Relaxed crystal structures

ZnAl60Si15 (I4), no spin, relaxed in r2SCAN:
{"group": "I4", "cell": {"a": 13.969, "c": 12.136}, "sites": [["Zn", "2a", 0, 0, 0.9908], ["Si", "2a", 0, 0, 0.2417], ["Si", "2a", 0, 0, 0.4231], ["Si", "2a", 0, 0, 0.6772], ["Si", "8c", 0.4025, 0.198, 0], ["Si", "8c", 0.3988, 0.1978, 0.3338], ["Si", "8c", 0.4024, 0.197, 0.6664], ["Al", "8c", 0.2023, -0.0003, 0.9941], ["Al", "8c", 0.1952, -0.0003, 0.3337], ["Al", "8c", 0.2027, -0.0004, 0.6721], ["Al", "8c", 0.4004, 0.0001, -0.0005], ["Al", "8c", 0.3985, 0.0011, 0.3335], ["Al", "8c", 0.4003, 0, 0.6674], ["Al", "8c", 0.2059, 0.2045, 0.9934], ["Al", "8c", 0.1976, 0.1962, 0.3341], ["Al", "8c", 0.2056, 0.2041, 0.6733], ["Al", "8c", 0.1988, 0.402, 0.0013], ["Al", "8c", 0.1965, 0.3989, 0.3333], ["Al", "8c", 0.1986, 0.402, 0.6658], ["Al", "8c", 0.3922, 0.3889, 0.0163], ["Al", "8c", 0.3987, 0.3991, 0.3323], ["Al", "8c", 0.3915, 0.3875, 0.6517]]}
